Relaxed structures from a DFT study of C on In's site in InAl7N8 (Cm)

They can include metastable forms and reference structures, such as a clean host or a free molecule. Learned potentials proposed many of the starting structures, and made any amorphous part.

A periodic cell (Al28CIn3N32, net moment 1 μB), relaxed in HSE06:
64
Lattice="-5.0701 6.3149 5.4776 5.0701 6.3149 -5.4776 -5.1002 6.3149 -5.4806" pbc="T T T"
Al 0.002 11.101 -8.202
N -0.727 9.519 -7.492
Al -2.623 9.49 -7.341
Al -2.522 12.63 -7.311
N -0.6 12.631 -7.265
Al -2.623 15.77 -7.341
In 0.008 9.45 -5.509
N 2.151 9.409 -5.456
N -3.162 9.462 -5.477
N -3 12.63 -5.483
N -3.162 15.798 -5.477
Al -0.032 12.629 -5.422
N -3.468 6.315 -5.293
C -4.877 6.315 -4.877
N -5.559 7.604 -4.596
Al 2.609 7.789 -4.587
N -5.559 17.657 -4.596
N -0.746 7.764 -4.511
Al -2.633 7.898 -4.498
N -5.74 10.853 -4.506
Al -2.55 11.053 -4.533
N -0.66 11.131 -4.494
Al -2.55 14.208 -4.533
N -5.739 14.407 -4.506
Al -0.022 4.756 -2.764
N 1.925 4.771 -2.779
Al -0.022 7.875 -2.764
N 1.925 7.859 -2.778
N -3.173 4.71 -2.671
Al -5.069 7.845 -2.725
N -3.174 7.921 -2.672
Al -5.13 11.025 -2.742
N -3.209 11.039 -2.726
Al -0.045 11.113 -2.706
Al -5.13 14.235 -2.742
N -3.209 14.221 -2.725
N -0.691 6.315 -1.967
N -5.797 9.426 -2.014
N -0.708 12.63 -1.967
N -0.575 3.158 -1.85
Al -2.491 3.131 -1.827
Al -2.577 6.316 -1.809
Al -2.491 9.499 -1.827
N -0.575 9.472 -1.85
Al -7.785 12.631 -1.809
N -5.801 12.63 -1.816
Al -2.529 12.63 -1.845
Al 0.013 3.045 -0.03
N -3.129 6.316 0.041
In -0.011 6.315 0.007
In -5.061 9.496 -0.032
N -2.919 9.537 0.022
Al 0.014 9.586 -0.03
Al -5.132 12.63 -0.006
N -3.206 12.63 -0.023
Al -2.461 11.157 0.89
Al -2.525 4.706 0.953
N -5.73 7.814 0.983
Al -2.524 7.925 0.953
Al -7.703 11.048 0.98
N -5.816 11.181 0.967
N -3.183 4.734 2.753
Al -5.116 7.832 2.772
N -3.184 7.898 2.752

A periodic cell (Al28CIn3N32, charge -1), relaxed in HSE06:
64
Lattice="-5.0701 6.3149 5.4776 5.0701 6.3149 -5.4776 -5.1002 6.3149 -5.4806" pbc="T T T"
Al -0.064 11.039 -8.238
N -0.699 9.47 -7.387
Al -2.588 9.506 -7.32
Al -2.522 12.626 -7.308
N -0.601 12.618 -7.255
Al -2.603 15.76 -7.32
N -3.436 6.484 -5.569
Al -0.058 6.317 -5.463
N 2.117 9.435 -5.459
N -3.11 9.541 -5.455
In -5.084 12.573 -5.49
N -2.969 12.644 -5.465
N -3.171 15.771 -5.471
N 1.867 6.289 -5.44
In -0.003 9.508 -5.421
Al -5.139 15.806 -5.418
N -5.619 7.705 -4.699
Al 2.609 7.81 -4.588
Al -2.615 7.927 -4.562
N -0.729 7.778 -4.492
N -5.708 10.834 -4.497
Al -2.521 11.088 -4.491
Al -2.533 14.212 -4.492
N -5.732 14.271 -4.47
N -5.723 17.232 -4.463
N -0.637 11.205 -4.333
Al -0.073 4.792 -2.8
Al -5.085 7.799 -2.822
N 1.928 7.868 -2.769
N -3.221 4.739 -2.716
N 1.877 4.768 -2.745
N -3.187 7.912 -2.734
Al -0.022 7.879 -2.747
Al -5.094 10.999 -2.737
N -3.148 11.07 -2.678
Al -5.108 14.214 -2.708
N -3.169 14.202 -2.678
Al 0.023 11.11 -2.554
N -0.717 6.335 -1.965
N -5.777 9.387 -2.02
N -0.633 3.255 -1.873
Al -2.523 3.185 -1.839
Al -2.61 6.315 -1.835
Al -2.504 9.469 -1.819
N -0.579 9.454 -1.809
N -5.722 12.604 -1.815
Al -7.651 12.668 -1.844
Al -2.526 12.641 -1.725
N -0.554 12.686 -1.563
C 0.273 0.813 -0.445
Al 0.055 3.011 -0.093
N -3.134 6.296 0.029
In -5.131 9.474 0.009
N -3.003 9.469 -0.003
Al -5.092 6.329 0.096
Al -2.517 7.9 0.939
Al -7.875 11.124 0.894
Al -2.439 11.052 0.93
N -5.91 11.209 0.934
Al -2.493 4.7 0.954
N -5.714 7.784 1.119
N -3.12 7.919 2.73
N -3.141 4.746 2.777
Al -5.019 7.921 2.944

A periodic cell (Al28CIn3N32, net moment 1 μB), relaxed in HSE06:
64
Lattice="-5.0701 6.3149 5.4776 5.0701 6.3149 -5.4776 -5.1002 6.3149 -5.4806" pbc="T T T"
Al -0.008 11.108 -8.225
N -0.779 9.536 -7.568
Al -2.639 9.505 -7.335
Al -2.526 12.629 -7.306
N -0.602 12.634 -7.263
Al -2.605 15.749 -7.336
N -3.492 6.31 -5.465
Al -0.074 6.345 -5.47
N 1.853 6.304 -5.454
N -3.2 9.497 -5.469
In 0.031 9.566 -5.509
N -2.991 12.632 -5.478
N -3.149 15.764 -5.469
Al -5.081 15.859 -5.488
C -5.074 6.304 -5.443
N 2.34 9.392 -5.437
Al -0.01 12.584 -5.39
N -5.567 7.56 -4.694
N -5.574 17.658 -4.706
Al 2.614 7.788 -4.566
Al -2.675 7.902 -4.557
N -0.775 7.807 -4.54
N -5.706 10.907 -4.463
Al -2.578 11.068 -4.486
Al -2.532 14.182 -4.503
N -5.717 14.387 -4.488
N -0.723 11.234 -4.294
Al -0.037 4.772 -2.791
N 1.902 4.782 -2.774
Al -5.071 7.814 -2.773
Al -0.038 7.88 -2.796
N 1.917 7.856 -2.769
N -3.176 4.718 -2.719
N -3.183 7.909 -2.71
Al -5.112 11.032 -2.706
N -3.182 11.057 -2.654
Al -5.116 14.245 -2.716
N -3.156 14.187 -2.683
Al 0.004 11.072 -2.595
N -0.703 6.322 -1.982
N -5.778 9.399 -2.018
N -0.562 3.18 -1.867
Al -2.489 3.152 -1.819
Al -2.589 6.311 -1.823
N -0.578 9.449 -1.814
Al -2.501 9.469 -1.817
Al -7.712 12.626 -1.811
N -5.766 12.636 -1.807
Al -2.548 12.623 -1.738
N -0.515 12.63 -1.444
Al -0.072 3.083 -0.015
N -3.105 6.319 0.046
In 0 6.325 -0.011
In -5.088 9.455 -0.002
N -2.942 9.508 0.027
Al -7.737 11.065 0.927
Al -2.482 11.119 0.91
N -5.839 11.186 0.938
Al -2.504 4.7 0.961
Al -2.508 7.921 0.97
N -5.711 7.757 1.086
N -3.164 4.729 2.775
N -3.174 7.881 2.77
Al -5.06 7.866 2.853

A periodic cell (Al28CIn3N32, charge +1), relaxed in DD-RSH-CAM:
64
Lattice="-5.0701 6.3149 5.4776 5.0701 6.3149 -5.4776 -5.1002 6.3149 -5.4806" pbc="T T T"
Al -0.006 11.127 -8.254
N -0.703 9.546 -7.492
Al -2.599 9.506 -7.333
Al -2.522 12.63 -7.306
N -0.595 12.63 -7.264
Al -2.599 15.753 -7.333
C -5.082 6.315 -5.457
N -3.506 6.315 -5.463
Al -0.075 6.315 -5.466
N 1.847 6.315 -5.458
N 2.125 9.432 -5.456
N -3.153 9.491 -5.469
In -0.023 9.491 -5.473
In -5.101 12.63 -5.472
N -2.983 12.629 -5.47
N -3.153 15.768 -5.469
N -5.586 7.593 -4.716
N -5.586 17.667 -4.716
Al 2.579 7.815 -4.58
N -0.772 7.769 -4.52
Al -2.673 7.885 -4.544
N -5.726 10.862 -4.476
Al -2.541 11.069 -4.501
Al -2.541 14.19 -4.501
N -5.727 14.397 -4.476
N -0.65 11.188 -4.368
Al -0.034 4.766 -2.772
N 1.922 4.769 -2.772
Al -5.076 7.817 -2.776
Al -0.034 7.864 -2.772
N 1.922 7.861 -2.772
N -3.187 4.724 -2.711
N -3.187 7.906 -2.711
Al -5.106 11.02 -2.717
N -3.157 11.065 -2.679
Al -5.106 14.24 -2.717
N -3.157 14.194 -2.679
Al 0.018 11.067 -2.609
N -0.697 6.315 -1.964
N -5.773 9.399 -2.014
Al -2.501 3.159 -1.822
N -0.578 3.177 -1.827
Al -2.584 6.315 -1.821
Al -2.501 9.47 -1.823
N -0.578 9.452 -1.827
Al -7.711 12.63 -1.813
N -5.761 12.63 -1.81
Al -2.557 12.63 -1.737
N -0.518 12.63 -1.462
Al 0.017 3.084 -0.019
N -3.116 6.315 0.044
In -5.093 9.453 0.005
N -2.945 9.513 0.021
Al 0.017 9.546 -0.019
Al -5.081 6.315 0.085
Al -7.743 11.06 0.934
Al -2.491 11.129 0.897
Al -2.515 4.706 0.965
Al -2.515 7.924 0.964
N -5.842 11.176 0.958
N -5.721 7.757 1.109
N -3.159 4.733 2.775
N -3.159 7.897 2.774
Al -5.052 7.877 2.869

A periodic cell (Al28CIn3N32, net moment 1 μB), relaxed in DD-RSH-CAM:
64
Lattice="-5.0701 6.3149 5.4776 5.0701 6.3149 -5.4776 -5.1002 6.3149 -5.4806" pbc="T T T"
Al 0.004 11.102 -8.198
N -0.727 9.52 -7.495
Al -2.622 9.49 -7.342
Al -2.522 12.63 -7.31
N -0.6 12.631 -7.264
Al -2.622 15.771 -7.343
N 2.152 9.406 -5.455
N -3.16 9.46 -5.477
In 0.004 9.45 -5.508
N -3 12.63 -5.484
N -3.16 15.8 -5.477
Al -0.032 12.629 -5.421
N -3.464 6.315 -5.288
C -4.875 6.315 -4.872
N -5.557 7.603 -4.589
Al 2.608 7.787 -4.588
N -5.557 17.658 -4.589
N -0.747 7.762 -4.509
Al -2.633 7.898 -4.493
N -5.74 10.849 -4.505
Al -2.55 11.054 -4.535
N -0.663 11.134 -4.495
Al -2.55 14.206 -4.535
N -5.739 14.411 -4.505
Al -0.023 4.756 -2.762
N 1.925 4.771 -2.779
Al -0.023 7.874 -2.763
N 1.925 7.859 -2.778
N -3.173 4.71 -2.668
Al -5.066 7.844 -2.721
N -3.173 7.921 -2.669
Al -5.129 11.021 -2.745
N -3.209 11.038 -2.727
Al -0.046 11.114 -2.71
Al -5.13 14.239 -2.744
N -3.209 14.222 -2.727
N -0.691 6.315 -1.969
N -5.797 9.426 -2.017
N -0.712 12.63 -1.979
N -0.577 3.156 -1.851
N -0.576 9.474 -1.85
Al -2.491 3.13 -1.826
Al -2.576 6.316 -1.809
Al -2.491 9.5 -1.826
Al -7.786 12.631 -1.815
N -5.8 12.63 -1.815
Al -2.53 12.63 -1.847
Al 0.016 3.043 -0.031
N -3.126 6.316 0.042
In -0.012 6.315 0.006
In -5.065 9.496 -0.03
N -2.918 9.539 0.022
Al 0.016 9.588 -0.031
Al -5.134 12.63 -0.003
N -3.207 12.63 -0.024
Al -2.462 11.159 0.889
Al -2.523 4.702 0.952
N -5.732 7.811 0.982
Al -2.523 7.929 0.952
Al -7.704 11.047 0.985
N -5.817 11.183 0.969
N -3.185 7.899 2.75
N -3.184 4.733 2.751
Al -5.117 7.831 2.768

A periodic cell (Al28CIn3N32, charge -1), relaxed in DD-RSH-CAM:
64
Lattice="-5.0701 6.3149 5.4776 5.0701 6.3149 -5.4776 -5.1002 6.3149 -5.4806" pbc="T T T"
Al -0.066 11.035 -8.239
N -0.697 9.468 -7.386
Al -2.584 9.503 -7.323
Al -2.517 12.623 -7.31
N -0.599 12.614 -7.255
Al -2.606 15.761 -7.325
N -3.436 6.485 -5.567
Al -0.058 6.314 -5.462
N 2.12 9.431 -5.459
N -3.106 9.542 -5.457
In -5.083 12.572 -5.49
N -2.966 12.647 -5.467
N -3.171 15.771 -5.472
N 1.868 6.288 -5.441
In -0.005 9.506 -5.419
Al -5.142 15.806 -5.417
N -5.616 7.71 -4.699
Al 2.609 7.807 -4.586
Al -2.614 7.928 -4.564
N -0.729 7.774 -4.493
N -5.711 10.835 -4.497
Al -2.519 11.091 -4.493
Al -2.529 14.212 -4.491
N -5.733 14.271 -4.472
N -5.729 17.224 -4.459
N -0.637 11.209 -4.337
Al -0.075 4.791 -2.796
Al -5.086 7.8 -2.818
N 1.925 7.866 -2.765
N -3.223 4.739 -2.714
N 1.874 4.766 -2.741
N -3.188 7.909 -2.737
Al -0.026 7.879 -2.749
Al -5.097 10.998 -2.739
N -3.15 11.071 -2.681
Al -5.11 14.215 -2.712
N -3.17 14.203 -2.678
Al 0.018 11.11 -2.558
N -0.718 6.335 -1.966
N -5.781 9.39 -2.022
N -0.631 3.253 -1.87
Al -2.521 3.184 -1.838
Al -2.61 6.315 -1.836
Al -2.508 9.47 -1.822
N -0.582 9.455 -1.809
N -5.724 12.606 -1.816
Al -7.652 12.671 -1.841
Al -2.527 12.64 -1.725
N -0.551 12.69 -1.564
C 0.275 0.819 -0.446
Al 0.058 3.014 -0.091
N -3.127 6.296 0.032
In -5.132 9.472 0.007
N -3.003 9.471 -0.007
Al -5.088 6.334 0.099
Al -2.516 7.907 0.939
Al -2.441 11.05 0.934
Al -7.868 11.119 0.899
N -5.905 11.208 0.937
Al -2.495 4.694 0.958
N -5.713 7.785 1.119
N -3.121 7.918 2.727
N -3.146 4.751 2.78
Al -5.018 7.923 2.943

A periodic cell (Al28CIn3N32, net moment 1 μB), relaxed in DD-RSH-CAM:
64
Lattice="-5.0701 6.3149 5.4776 5.0701 6.3149 -5.4776 -5.1002 6.3149 -5.4806" pbc="T T T"
Al -0.002 11.111 -8.22
N -0.767 9.532 -7.558
Al -2.631 9.505 -7.337
Al -2.524 12.628 -7.305
N -0.601 12.636 -7.268
Al -2.602 15.749 -7.339
N -3.5 6.313 -5.464
Al -0.074 6.34 -5.471
N 1.852 6.305 -5.454
N -3.189 9.494 -5.468
In 0.018 9.566 -5.505
N -2.993 12.629 -5.477
N -3.149 15.769 -5.471
Al -5.08 15.858 -5.488
C -5.075 6.31 -5.442
N 2.28 9.393 -5.442
Al -0.009 12.585 -5.391
N -5.569 7.564 -4.702
N -5.571 17.666 -4.71
Al 2.604 7.792 -4.57
Al -2.67 7.9 -4.554
N -0.765 7.808 -4.54
N -5.715 10.894 -4.467
Al -2.572 11.071 -4.486
Al -2.532 14.179 -4.508
N -5.719 14.387 -4.485
N -0.715 11.229 -4.294
Al -0.039 4.773 -2.787
N 1.905 4.778 -2.773
Al -5.071 7.813 -2.773
Al -0.038 7.878 -2.79
N 1.919 7.855 -2.767
N -3.174 4.722 -2.722
N -3.184 7.908 -2.712
Al -5.113 11.024 -2.712
N -3.18 11.055 -2.658
Al -5.114 14.243 -2.722
N -3.152 14.19 -2.687
Al 0.008 11.071 -2.591
N -0.701 6.323 -1.983
N -5.778 9.398 -2.019
N -0.565 3.178 -1.858
Al -2.491 3.153 -1.819
Al -2.583 6.313 -1.824
Al -2.5 9.469 -1.815
N -0.577 9.452 -1.812
Al -7.713 12.629 -1.812
N -5.765 12.632 -1.809
Al -2.556 12.624 -1.736
N -0.512 12.631 -1.437
Al -0.048 3.085 -0.019
N -3.102 6.319 0.044
In -0.006 6.322 -0.009
In -5.091 9.454 -0.001
N -2.94 9.509 0.026
Al -7.737 11.066 0.927
Al -2.485 11.122 0.907
N -5.838 11.188 0.942
Al -2.509 4.695 0.96
Al -2.507 7.923 0.967
N -5.713 7.753 1.09
N -3.162 4.732 2.777
N -3.172 7.883 2.769
Al -5.056 7.87 2.854
